Relaxed structures from a DFT study of these cases:
- an O vacancy with 2 N in place of 2 O beside it near the interface of amorphous Al2O3 on bixbyite In2O3(001)
- an O vacancy near the interface of amorphous Al2O3 on bixbyite In2O3(001)

They can include metastable forms and reference structures, such as a clean host or a free molecule. Learned potentials proposed many of the starting structures, and made any amorphous part.

A periodic cell (Al44In48N2O135, charge +2, net moment 2 μB), relaxed in r2SCAN:
229
Lattice="10.1571 0 0 0 10.1571 0 0 0 26.5713" pbc="T T T"
O 1.614 1.063 -0.001
O 9.668 3.245 -0.002
O 6.726 4.149 0.057
O 2.141 4.572 0.178
O 3.903 9.359 0.326
In 0.191 4.968 1.018
In 2.634 7.743 0.986
In 0.22 9.815 1.085
In 7.959 2.74 1.186
In 2.764 2.786 1.193
In 5.305 5.42 1.156
In 7.633 7.725 1.18
In 5.256 0.51 1.312
O 9.321 1.246 2.076
O 1.214 6.43 2.124
O 6.337 9.089 2.135
O 4.27 3.992 2.201
O 4.004 6.761 2.304
O 1.724 9.149 2.421
O 8.824 4.178 2.487
O 6.762 6.301 2.491
O 9.093 8.656 2.473
O 3.664 1.316 2.554
O 6.526 1.734 2.591
O 1.408 3.638 2.596
In 7.843 0.123 3.34
In 2.69 5.229 3.309
In 10.02 2.702 3.683
In 0.491 7.749 3.668
In 5.519 7.732 3.66
In 4.939 2.665 3.767
In 2.668 0.148 4.006
In 7.797 5.227 4.045
O 4.009 8.71 4.742
O 1.365 1.714 4.816
O 6.46 3.675 4.815
O 9.106 6.811 4.792
O 6.792 9.186 4.843
O 8.765 1.283 4.851
O 3.671 4.132 4.886
O 1.741 6.347 4.863
O 6.324 6.435 5.223
O 1.256 9.111 5.211
O 4.108 1.331 5.276
O 9.218 4.033 5.252
In 0.156 0.498 6.218
In 2.695 2.708 6.223
In 7.786 2.7 6.224
In 5.225 4.903 6.232
In 0.158 5.586 6.22
In 2.678 7.773 6.213
In 7.756 7.782 6.204
In 5.236 9.961 6.203
O 6.342 1.364 7.176
O 1.274 4.052 7.192
O 4.105 6.443 7.199
O 9.181 9.125 7.167
O 6.795 4.128 7.548
O 8.726 6.362 7.539
O 3.644 9.21 7.535
O 1.716 1.287 7.567
O 9.114 1.726 7.63
O 1.338 6.821 7.641
O 6.413 8.751 7.622
O 4.023 3.673 7.661
In 7.75 0.175 8.398
In 2.685 5.253 8.427
In 0.488 2.712 8.74
In 4.861 7.809 8.747
In 9.941 7.791 8.743
In 5.568 2.712 8.76
In 2.679 0.177 9.086
In 7.747 5.262 9.075
O 9.095 3.673 9.834
O 6.785 1.3 9.95
O 4.014 1.745 9.913
O 6.4 6.843 9.852
O 1.324 8.772 9.866
O 8.711 9.224 9.93
O 1.697 4.143 9.964
O 3.635 6.395 9.977
O 1.241 1.372 10.34
O 6.335 4.088 10.302
O 9.154 6.46 10.31
O 4.084 9.17 10.319
In 5.196 0.551 11.321
In 2.664 2.706 11.289
In 7.755 2.747 11.262
In 0.096 4.897 11.254
In 5.235 5.644 11.283
In 2.675 7.841 11.277
In 7.708 7.805 11.272
In 0.114 9.986 11.264
O 4.098 4.087 12.15
O 1.224 6.451 12.223
O 6.291 9.157 12.23
O 9.167 1.365 12.323
O 8.699 4.18 12.591
O 9.086 8.758 12.64
O 6.418 1.831 12.676
O 1.331 3.652 12.723
O 6.745 6.398 12.665
O 1.657 9.19 12.667
O 3.615 1.377 12.807
O 3.972 6.946 12.774
In 2.659 5.303 13.332
In 7.703 0.149 13.418
In 10.013 2.635 13.812
In 4.84 2.865 13.813
In 0.364 7.706 13.756
In 5.532 7.774 13.947
In 2.612 0.075 14.2
In 7.765 5.276 14.202
O 3.788 4.409 14.774
O 8.896 6.927 14.936
O 6.985 9.004 14.871
O 4.35 9.392 14.909
O 1.421 6.15 15.034
O 1.195 1.359 15.103
O 8.833 0.955 15.186
N 6.105 1.951 15.29
N 9.024 3.798 15.379
O 6.102 5.948 15.359
O 1.154 8.818 15.478
Al 7.89 2.306 15.884
Al 0.312 4.918 15.875
Al 7.972 8.085 15.946
Al 4.987 0.503 16.006
Al 0.083 0.128 16.083
O 1.692 3.869 16.323
O 3.548 1.464 16.381
Al 3.306 4.793 16.394
Al 1.555 7.29 16.622
Al 1.964 2.13 16.749
O 9.103 9.067 16.936
Al 6.189 5.749 17.164
O 0.156 6.18 17.171
O 6.935 7.499 17.217
O 4.766 4.239 17.279
O 2.987 6.319 17.31
O 5.788 10.046 17.424
O 0.681 1.085 17.549
O 7.586 2.097 17.62
O 7.736 4.96 17.623
O 1.281 8.456 18.028
Al 9.13 5.746 18.34
Al 5.92 8.417 18.361
Al 9.716 8.524 18.498
O 2.38 2.928 18.554
Al 4.183 3.261 18.643
Al 7.968 3.479 18.643
Al 6.582 0.887 18.67
O 5.651 6.333 18.834
O 4.179 8.316 18.787
O 9.64 4.195 19.04
Al 3.849 6.491 19.24
Al 2.564 8.762 19.201
Al 0.801 0.854 19.325
O 4.962 1.774 19.362
O 9.046 7.122 19.441
O 6.925 9.402 19.486
O 2.436 0.274 19.733
Al 1.125 3.656 19.653
O 6.628 3.848 19.663
O 9.721 9.768 19.721
O 4.08 4.609 19.796
O 7.649 1.511 20.065
O 2.258 7.238 20.056
O 0.333 2.209 20.331
Al 5.857 5.338 20.465
Al 8.172 9.988 20.721
Al 3.926 0.996 20.751
O 1.825 4.754 20.82
Al 6.432 2.603 20.956
O 4.565 6.584 21.057
Al 8.513 6.913 21.21
Al 1.544 6.396 21.439
O 3.072 2.402 21.547
Al 3.605 4.173 21.544
O 7.243 5.805 21.488
O 5.546 1.225 21.745
Al 9.31 2.366 21.721
O 5.413 4.012 21.82
O 7.88 8.487 21.797
O 3.716 9.54 21.76
O 7.769 3.104 22.041
O 9.985 6.243 21.96
O 9.081 0.64 22.123
Al 4.036 7.8 22.152
O 0.214 3.435 22.681
O 2.401 7.323 22.715
O 1.454 0.944 22.993
Al 1.905 2.803 22.985
Al 6.809 4.244 23.097
Al 2.913 0.001 23.2
O 2.899 4.412 23.158
Al 10.119 0.082 23.441
Al 9.897 5.041 23.379
Al 6.991 8.385 23.359
Al 5.698 1.186 23.486
O 5.251 7.886 23.487
O 0.085 8.561 23.941
O 6.901 10.073 24.026
O 4.089 0.906 24.142
O 6.181 2.735 24.133
O 8.318 4.768 24.085
O 5.933 5.392 24.24
O 7.895 7.368 24.445
O 0.896 5.839 24.479
Al 1.75 7.608 24.477
O 2.55 9.241 24.61
O 9.487 1.056 24.84
O 1.754 2.992 24.75
Al 4.936 6.719 24.86
Al 2.507 4.784 24.97
O 3.211 6.669 25.245
Al 7.903 0.424 25.422
Al 7.438 5.731 25.359
Al 9.414 7.792 25.398
Al 0.505 2.182 25.64
O 4.316 4.383 25.657
Al 3.234 0.379 25.758
Al 5.569 3.001 25.763
O 6.043 6.834 26.301
O 0.898 8.018 26.282
O 8.578 9.19 26.329
O 6.863 1.408 26.419
O 4.276 1.882 26.486
O 8.812 6.348 26.527

A periodic cell (Al44In48N2O135), relaxed in r2SCAN:
229
Lattice="10.1571 0 0 0 10.1571 0 0 0 26.5713" pbc="T T T"
O 1.592 1.089 0.011
O 9.595 3.211 0
O 6.597 4.037 0.13
O 1.986 4.564 0.206
O 3.881 9.428 0.338
In 2.652 7.741 0.935
In 0.111 4.959 1.036
In 7.605 7.723 1.142
In 0.213 9.813 1.089
In 7.891 2.692 1.159
In 2.723 2.824 1.194
In 5.3 5.41 1.163
In 5.27 0.55 1.267
O 9.31 1.232 2.097
O 1.186 6.435 2.133
O 6.313 9.084 2.12
O 4.209 4.026 2.226
O 3.993 6.777 2.291
O 1.719 9.144 2.416
O 3.645 1.338 2.532
O 8.765 4.153 2.481
O 6.755 6.313 2.488
O 9.068 8.645 2.465
O 6.494 1.728 2.63
O 1.374 3.636 2.64
In 7.819 0.115 3.325
In 2.65 5.246 3.302
In 5.495 7.748 3.638
In 9.979 2.694 3.675
In 0.474 7.753 3.654
In 4.901 2.677 3.758
In 2.646 0.16 3.98
In 7.772 5.232 4.035
O 3.985 8.719 4.739
O 1.334 1.715 4.82
O 6.425 3.693 4.805
O 9.085 6.816 4.792
O 6.768 9.192 4.836
O 8.732 1.283 4.853
O 3.637 4.147 4.894
O 1.718 6.358 4.877
O 9.192 4.045 5.25
O 6.295 6.449 5.213
O 1.231 9.12 5.204
O 4.067 1.34 5.267
In 0.131 0.508 6.211
In 2.66 2.72 6.218
In 7.756 2.714 6.211
In 5.195 4.92 6.221
In 0.131 5.599 6.223
In 2.649 7.788 6.215
In 7.73 7.791 6.192
In 5.203 9.97 6.189
O 6.311 1.379 7.132
O 1.246 4.065 7.196
O 4.078 6.458 7.203
O 9.158 9.132 7.164
O 6.773 4.155 7.529
O 8.698 6.386 7.54
O 3.609 9.225 7.536
O 1.684 1.299 7.574
O 9.091 1.743 7.618
O 6.381 8.759 7.606
O 3.992 3.691 7.652
O 1.307 6.836 7.652
In 7.727 0.183 8.371
In 2.657 5.264 8.436
In 0.464 2.719 8.747
In 5.54 2.731 8.735
In 4.835 7.824 8.751
In 9.907 7.808 8.767
In 2.623 0.18 9.099
In 7.708 5.309 9.078
O 9.074 3.708 9.809
O 6.764 1.321 9.865
O 3.96 1.759 9.875
O 6.376 6.9 9.885
O 1.284 8.788 9.89
O 8.674 9.247 9.932
O 1.673 4.146 9.969
O 3.612 6.41 9.979
O 6.303 4.134 10.252
O 9.121 6.482 10.324
O 4.05 9.178 10.311
O 1.182 1.381 10.371
In 7.746 2.774 11.209
In 5.17 0.577 11.261
In 2.647 2.707 11.311
In 0.073 4.913 11.264
In 5.216 5.655 11.295
In 2.648 7.847 11.289
In 7.68 7.869 11.334
In 0.037 10.006 11.323
O 4.069 4.103 12.147
O 1.224 6.442 12.229
O 6.251 9.235 12.277
O 9.052 1.373 12.378
O 6.284 1.971 12.433
O 8.676 4.199 12.57
O 1.298 3.643 12.735
O 6.723 6.411 12.678
O 9.069 8.761 12.67
O 1.645 9.195 12.671
O 3.595 1.378 12.805
O 3.955 6.961 12.792
In 2.662 5.282 13.342
In 7.434 0.377 13.597
In 10.006 2.594 13.839
In 4.904 2.821 13.842
In 0.346 7.707 13.753
In 5.524 7.779 13.969
In 2.649 0.049 14.186
In 7.758 5.251 14.201
O 3.808 4.369 14.772
O 7.034 8.91 14.857
O 1.445 6.135 15.034
O 8.941 6.853 14.967
O 4.367 9.401 14.962
O 1.272 1.343 15.121
N 6.253 1.742 15.118
O 8.926 0.941 15.24
N 9.024 3.781 15.38
O 6.109 5.922 15.372
O 1.185 8.791 15.478
Al 7.868 2.253 15.88
Al 0.314 4.913 15.866
Al 8.018 8.04 15.949
Al 5.06 0.568 16.001
Al 0.136 0.105 16.093
O 1.703 3.864 16.332
Al 3.332 4.772 16.39
O 3.631 1.531 16.459
Al 1.589 7.271 16.615
Al 2.006 2.122 16.749
O 9.146 9.029 16.941
Al 6.208 5.724 17.172
O 0.193 6.167 17.183
O 6.97 7.473 17.225
O 4.794 4.238 17.287
O 3.022 6.306 17.302
O 5.826 10.042 17.426
O 0.74 1.056 17.559
O 7.633 2.075 17.64
O 7.769 4.955 17.631
O 1.328 8.444 18.028
Al 5.958 8.418 18.343
Al 9.162 5.74 18.351
Al 9.763 8.51 18.501
O 2.401 2.92 18.567
Al 4.208 3.227 18.628
Al 8.006 3.472 18.631
Al 6.625 0.872 18.676
O 5.683 6.305 18.843
O 4.224 8.296 18.789
O 9.672 4.189 19.049
Al 2.612 8.749 19.198
Al 0.845 0.836 19.33
Al 3.89 6.47 19.25
O 4.998 1.755 19.382
O 9.092 7.119 19.446
O 6.966 9.378 19.481
O 2.478 0.255 19.748
Al 1.156 3.648 19.662
O 6.67 3.81 19.662
O 9.76 9.751 19.728
O 4.118 4.578 19.796
O 7.674 1.472 20.091
O 2.298 7.228 20.052
O 0.362 2.193 20.323
Al 5.897 5.306 20.458
Al 8.198 9.958 20.732
Al 3.969 0.985 20.769
O 1.863 4.753 20.819
Al 6.462 2.577 20.963
O 4.589 6.552 21.07
Al 8.549 6.911 21.212
O 7.315 5.763 21.428
Al 1.59 6.395 21.439
O 3.108 2.397 21.553
Al 3.648 4.167 21.554
Al 9.349 2.336 21.716
O 5.572 1.218 21.776
O 5.459 3.992 21.817
O 7.87 8.465 21.805
O 3.76 9.523 21.774
O 10.032 6.25 21.951
O 9.123 0.611 22.122
O 7.805 3.059 22.058
Al 4.085 7.773 22.187
O 0.258 3.43 22.645
O 2.436 7.321 22.722
O 1.482 0.95 22.973
Al 1.939 2.804 22.992
Al 6.89 4.231 23.091
Al 2.944 0.006 23.196
O 2.924 4.408 23.171
Al 0.004 0.073 23.444
Al 9.969 5.036 23.358
Al 6.947 8.35 23.373
Al 5.721 1.196 23.524
O 5.235 7.813 23.538
O 0.139 8.553 23.926
O 6.902 10.053 24.023
O 4.094 0.936 24.14
O 8.422 4.741 24.084
O 6.124 5.454 24.107
O 6.175 2.756 24.171
O 7.979 7.406 24.409
O 0.928 5.86 24.471
Al 1.782 7.643 24.474
O 2.535 9.295 24.617
O 9.498 1.03 24.832
O 1.733 2.998 24.753
Al 4.879 6.407 24.902
Al 2.475 4.795 25.048
Al 7.506 5.824 25.234
O 3.17 6.775 25.33
Al 7.926 0.358 25.422
Al 9.472 7.786 25.394
Al 0.474 2.195 25.649
O 4.274 4.63 25.614
Al 5.36 3.226 25.667
Al 3.219 0.432 25.759
O 6.086 6.768 26.266
O 0.905 8.049 26.294
O 8.621 9.143 26.321
O 4.244 1.974 26.447
O 6.921 1.206 26.521
O 8.825 6.343 26.502

A periodic cell (Al44In48N2O135, charge +2), relaxed in HSE06:
229
Lattice="10.1571 0 0 0 10.1571 0 0 0 26.5713" pbc="T T T"
O 6.422 4.011 0.183
O 1.973 4.504 0.311
O 3.873 9.513 0.368
In 2.672 7.818 0.958
In 7.875 2.725 1.131
In 0.088 4.971 1.115
In 0.22 9.875 1.096
In 7.632 7.782 1.167
In 5.296 0.594 1.263
In 2.715 2.784 1.285
In 5.364 5.464 1.282
O 9.31 1.272 2.119
O 6.318 9.113 2.148
O 1.192 6.45 2.152
O 4.199 4.066 2.265
O 4.006 6.817 2.325
O 1.714 9.193 2.439
O 8.736 4.153 2.501
O 6.802 6.367 2.542
O 9.076 8.695 2.5
O 3.67 1.348 2.583
O 6.501 1.75 2.647
O 1.367 3.641 2.711
In 7.816 0.144 3.345
In 2.655 5.258 3.322
In 9.973 2.682 3.708
In 0.475 7.77 3.661
In 5.516 7.78 3.677
In 4.917 2.689 3.784
In 2.667 0.156 4.019
In 7.78 5.228 4.082
O 9.101 6.809 4.819
O 4.003 8.726 4.786
O 8.731 1.276 4.904
O 1.341 1.693 4.856
O 6.437 3.672 4.878
O 3.652 4.137 4.934
O 1.724 6.356 4.89
O 6.778 9.205 4.888
O 1.247 9.104 5.232
O 4.113 1.336 5.317
O 9.184 4.027 5.287
O 6.305 6.437 5.251
In 0.137 0.481 6.232
In 2.679 2.7 6.233
In 0.149 5.58 6.219
In 2.664 7.768 6.219
In 7.742 7.78 6.215
In 5.224 9.961 6.244
In 7.764 2.687 6.269
In 5.205 4.893 6.255
O 1.254 4.039 7.215
O 4.085 6.427 7.224
O 9.16 9.118 7.203
O 6.328 1.342 7.315
O 1.699 1.273 7.594
O 6.761 4.101 7.612
O 8.707 6.349 7.559
O 3.641 9.181 7.57
O 9.086 1.703 7.684
O 4.006 3.654 7.71
O 1.325 6.802 7.657
O 6.405 8.738 7.673
In 2.665 5.232 8.428
In 7.735 0.158 8.46
In 9.926 7.77 8.736
In 0.487 2.689 8.75
In 5.542 2.702 8.83
In 4.852 7.761 8.759
In 2.674 0.153 9.09
In 7.736 5.237 9.092
O 9.09 3.652 9.852
O 6.369 6.776 9.898
O 1.314 8.747 9.87
O 4.024 1.689 9.954
O 1.692 4.113 9.983
O 3.625 6.342 9.993
O 8.699 9.201 9.957
O 6.761 1.277 10.187
O 9.139 6.433 10.312
O 4.071 9.119 10.339
O 1.262 1.349 10.362
O 6.335 4.033 10.39
In 0.101 4.88 11.243
In 2.687 2.689 11.297
In 7.8 2.742 11.315
In 5.193 5.573 11.337
In 2.657 7.795 11.27
In 7.693 7.752 11.262
In 0.139 9.956 11.255
In 5.146 0.449 11.387
O 1.193 6.434 12.223
O 9.183 1.334 12.319
O 4.064 4.02 12.267
O 6.329 9.117 12.277
O 8.712 4.171 12.59
O 9.127 8.678 12.609
O 1.349 3.615 12.744
O 6.733 6.359 12.711
O 3.967 6.891 12.74
O 1.656 9.149 12.679
O 3.686 1.313 12.805
O 6.619 1.68 13.313
In 2.596 5.316 13.35
In 7.856 10.133 13.446
In 10.023 2.622 13.806
In 0.375 7.669 13.805
In 5.525 7.669 13.966
In 2.628 0.01 14.212
In 4.435 2.843 14.163
In 7.812 5.299 14.241
N 6.232 1.903 14.757
O 3.82 4.665 14.824
O 4.328 9.199 14.829
O 8.789 7.078 14.906
O 1.167 1.309 15.037
O 1.313 6.091 15.033
O 6.838 9.155 15.015
O 8.849 0.896 15.216
N 8.995 3.784 15.341
O 6.23 6.037 15.469
O 1.191 8.771 15.505
Al 5.269 0.315 15.66
O 3.631 1.44 15.82
Al 7.861 2.285 15.753
Al 0.285 4.834 15.993
Al 7.919 8.17 16.001
Al 0.11 0.071 16.088
O 1.719 3.792 16.272
Al 3.294 4.776 16.468
Al 2.045 2.036 16.62
Al 1.563 7.237 16.673
O 9.138 9.039 16.956
O 4.584 3.897 17.221
O 0.212 6.14 17.218
O 5.7 0.086 17.343
Al 6.442 5.994 17.252
O 2.999 6.297 17.321
O 6.852 7.721 17.311
O 7.372 2.208 17.449
O 0.828 0.95 17.486
O 7.927 5.232 17.77
O 1.32 8.374 18.109
Al 5.826 8.712 18.302
O 2.367 2.684 18.45
Al 7.897 3.591 18.406
O 9.66 3.744 18.456
Al 9.743 8.467 18.52
Al 6.549 1.043 18.635
Al 4.082 3.185 18.682
Al 9.629 5.585 18.71
O 5.596 6.077 18.788
O 4.21 8.273 18.766
Al 0.882 0.798 19.289
Al 1.035 3.532 19.336
Al 3.902 6.424 19.268
Al 2.603 8.679 19.284
O 4.958 1.782 19.416
O 9.143 7.126 19.522
O 6.829 9.565 19.459
O 6.672 3.836 19.623
O 9.712 9.786 19.664
O 2.491 0.201 19.778
O 3.729 4.543 19.775
O 0.868 5.164 19.913
O 7.72 1.561 20.016
O 2.453 7.184 20.194
O 0.434 2.178 20.304
Al 6.065 5.39 20.461
Al 8.164 10.003 20.683
Al 4.009 0.94 20.809
Al 6.495 2.609 20.937
O 4.736 6.551 21.03
Al 8.643 6.965 21.28
O 7.454 5.754 21.444
Al 1.604 6.167 21.43
Al 3.792 4.077 21.476
Al 9.286 2.34 21.593
O 3.177 2.382 21.608
O 5.616 1.247 21.764
O 5.502 4.047 21.771
O 7.833 8.502 21.765
O 3.789 9.534 21.8
O 9.115 0.629 22.068
O 7.776 3.055 22.069
O 10.079 6.306 22.087
Al 4.067 7.736 22.145
O 2.383 4.691 22.263
O 0.126 3.457 22.547
Al 1.787 2.863 22.784
O 2.464 7.311 22.759
O 1.481 1.004 22.967
Al 6.958 4.237 23.144
Al 2.954 0.05 23.207
Al 10.148 0.134 23.422
Al 9.996 5.055 23.399
Al 6.927 8.391 23.36
Al 5.744 1.229 23.519
O 5.224 7.807 23.522
O 0.156 8.626 23.952
O 6.914 10.092 24.021
O 4.119 0.975 24.142
O 8.455 4.773 24.144
O 6.17 5.492 24.103
O 6.17 2.797 24.169
O 7.989 7.49 24.412
O 0.945 5.907 24.547
Al 1.81 7.705 24.453
O 1.702 3.245 24.554
O 2.55 9.35 24.633
O 9.508 1.118 24.804
Al 4.858 6.41 24.876
O 4.128 4.616 25.206
Al 2.358 4.937 25.248
Al 7.521 5.927 25.216
Al 7.949 0.412 25.411
Al 9.49 7.871 25.416
O 3.153 6.826 25.458
Al 0.509 2.331 25.566
Al 5.251 3.289 25.604
Al 3.233 0.495 25.757
O 6.053 6.738 26.279
O 8.63 9.212 26.34
O 0.899 8.151 26.353
O 1.611 1.225 26.516
O 6.944 1.222 26.535
O 4.217 2.035 26.456
O 8.814 6.414 26.522
O 9.601 3.275 26.563

A periodic cell (Al44In48N2O135, charge +1, net moment 1 μB), relaxed in HSE06:
229
Lattice="10.1571 0 0 0 10.1571 0 0 0 26.5713" pbc="T T T"
O 1.577 1.094 0.022
O 9.577 3.203 0.024
O 6.534 3.973 0.212
O 1.97 4.534 0.21
O 3.867 9.433 0.358
In 2.651 7.746 0.954
In 0.11 4.942 1.051
In 0.214 9.818 1.112
In 7.883 2.671 1.182
In 2.722 2.817 1.215
In 5.314 5.403 1.192
In 7.618 7.72 1.158
In 5.268 0.536 1.281
O 9.307 1.224 2.125
O 1.185 6.421 2.141
O 6.317 9.07 2.135
O 4.198 4.027 2.248
O 3.996 6.77 2.296
O 1.712 9.138 2.433
O 8.768 4.136 2.499
O 6.765 6.311 2.505
O 9.071 8.643 2.484
O 3.65 1.331 2.552
O 6.49 1.7 2.654
O 1.377 3.625 2.659
In 7.819 0.105 3.34
In 2.651 5.234 3.308
In 5.506 7.737 3.648
In 9.986 2.679 3.687
In 0.478 7.74 3.658
In 4.905 2.668 3.764
In 2.658 0.147 3.991
In 7.779 5.215 4.046
O 1.343 1.696 4.834
O 6.431 3.674 4.827
O 9.096 6.796 4.803
O 4.002 8.709 4.75
O 8.741 1.266 4.872
O 3.647 4.133 4.912
O 1.726 6.346 4.879
O 6.778 9.176 4.856
O 6.307 6.431 5.226
O 1.248 9.103 5.214
O 4.088 1.326 5.282
O 9.194 4.026 5.265
In 0.143 0.488 6.212
In 2.676 2.703 6.218
In 7.766 2.689 6.217
In 5.206 4.898 6.226
In 0.145 5.578 6.213
In 2.665 7.771 6.206
In 7.742 7.772 6.197
In 5.223 9.957 6.195
O 6.328 1.356 7.183
O 1.26 4.049 7.2
O 4.09 6.438 7.207
O 9.167 9.118 7.172
O 8.717 6.362 7.545
O 3.636 9.2 7.541
O 1.702 1.284 7.578
O 9.101 1.719 7.634
O 6.778 4.121 7.553
O 1.326 6.813 7.644
O 6.402 8.749 7.624
O 4.008 3.669 7.671
In 7.74 0.17 8.389
In 2.673 5.248 8.42
In 0.476 2.705 8.733
In 4.853 7.802 8.738
In 9.933 7.787 8.734
In 5.559 2.711 8.751
In 2.672 0.173 9.082
In 7.738 5.256 9.067
O 9.09 3.672 9.837
O 6.781 1.304 9.942
O 4.012 1.737 9.916
O 6.391 6.837 9.853
O 1.317 8.77 9.867
O 8.709 9.222 9.925
O 1.687 4.137 9.961
O 3.632 6.392 9.976
O 1.239 1.368 10.341
O 6.332 4.087 10.299
O 9.146 6.455 10.304
O 4.077 9.168 10.317
In 0.092 4.896 11.245
In 5.201 0.549 11.306
In 2.661 2.706 11.278
In 7.747 2.748 11.257
In 5.23 5.641 11.275
In 2.674 7.836 11.271
In 7.707 7.802 11.259
In 0.113 9.982 11.255
O 4.093 4.086 12.147
O 1.228 6.444 12.215
O 6.302 9.161 12.214
O 9.164 1.363 12.323
O 8.694 4.182 12.582
O 9.091 8.756 12.623
O 6.415 1.823 12.665
O 1.327 3.649 12.715
O 6.739 6.399 12.658
O 1.66 9.185 12.663
O 3.613 1.38 12.8
O 3.971 6.941 12.772
In 2.658 5.296 13.33
In 7.708 0.145 13.404
In 0.366 7.704 13.742
In 10.011 2.636 13.801
In 4.831 2.851 13.802
In 5.538 7.775 13.928
In 2.618 0.074 14.191
In 7.778 5.283 14.198
O 3.79 4.397 14.766
O 8.892 6.94 14.911
O 6.988 9 14.852
O 4.361 9.398 14.883
O 1.396 6.133 15.003
O 1.192 1.348 15.083
O 8.831 0.953 15.183
N 6.108 1.959 15.283
N 9.029 3.795 15.36
O 6.127 5.939 15.359
O 1.159 8.807 15.459
Al 7.899 2.305 15.886
Al 0.32 4.905 15.872
Al 7.975 8.086 15.933
Al 4.994 0.5 15.993
Al 0.095 0.124 16.069
O 3.544 1.449 16.332
O 1.701 3.858 16.312
Al 3.317 4.787 16.39
Al 1.557 7.278 16.603
Al 1.981 2.125 16.743
O 9.118 9.062 16.916
Al 6.201 5.755 17.166
O 0.157 6.171 17.153
O 2.991 6.329 17.241
O 6.936 7.51 17.205
O 4.766 4.236 17.287
O 5.793 10.061 17.418
O 0.71 1.072 17.537
O 7.601 2.104 17.622
O 7.75 4.969 17.636
O 1.3 8.448 18.014
Al 9.15 5.749 18.349
Al 5.934 8.43 18.352
O 2.401 2.935 18.549
Al 9.737 8.534 18.48
Al 7.979 3.485 18.648
Al 6.584 0.898 18.679
Al 4.205 3.277 18.672
O 5.667 6.33 18.829
O 4.2 8.313 18.777
O 9.658 4.195 19.035
Al 2.584 8.754 19.188
Al 0.823 0.848 19.318
Al 3.899 6.511 19.301
O 4.961 1.764 19.367
O 9.088 7.141 19.421
O 6.937 9.412 19.47
O 2.451 0.258 19.735
Al 1.148 3.657 19.664
O 6.621 3.817 19.654
O 9.729 9.776 19.7
O 4.106 4.624 19.821
O 2.296 7.235 20.049
O 7.652 1.505 20.074
O 0.345 2.205 20.308
Al 5.896 5.333 20.473
Al 8.182 9.984 20.723
Al 3.948 0.997 20.774
O 1.852 4.766 20.811
Al 6.45 2.603 20.979
O 4.611 6.61 21.066
Al 8.557 6.942 21.198
O 7.335 5.789 21.369
Al 1.594 6.405 21.446
O 3.091 2.411 21.542
Al 3.639 4.168 21.57
Al 9.344 2.352 21.718
O 5.556 1.247 21.777
O 5.456 4.02 21.831
O 7.863 8.49 21.791
O 3.746 9.549 21.78
O 10.034 6.277 21.943
O 9.121 0.626 22.109
O 7.795 3.07 22.065
Al 4.087 7.801 22.205
O 0.246 3.453 22.628
O 2.443 7.33 22.721
O 1.472 0.966 22.976
Al 1.917 2.818 22.994
Al 6.882 4.206 23.14
Al 2.934 0.028 23.208
O 2.905 4.409 23.169
Al 10.151 0.09 23.447
Al 9.969 5.06 23.352
Al 6.943 8.376 23.368
Al 5.708 1.209 23.529
O 5.243 7.827 23.543
O 0.15 8.575 23.938
O 6.898 10.075 24.021
O 4.084 0.956 24.148
O 8.424 4.767 24.082
O 6.136 5.471 24.11
O 6.165 2.762 24.195
O 7.99 7.454 24.405
O 0.931 5.873 24.465
Al 1.791 7.651 24.482
O 2.544 9.303 24.621
O 1.701 3.011 24.748
O 9.485 1.042 24.832
Al 4.875 6.387 24.924
Al 2.461 4.795 25.057
Al 7.52 5.889 25.206
O 3.171 6.774 25.341
Al 7.921 0.359 25.432
Al 9.486 7.815 25.407
O 4.266 4.627 25.601
Al 0.462 2.201 25.663
Al 5.335 3.213 25.697
Al 3.21 0.434 25.775
O 6.097 6.745 26.278
O 0.916 8.063 26.307
O 8.631 9.156 26.341
O 6.915 1.185 26.542
O 4.223 1.962 26.466
O 8.827 6.363 26.498
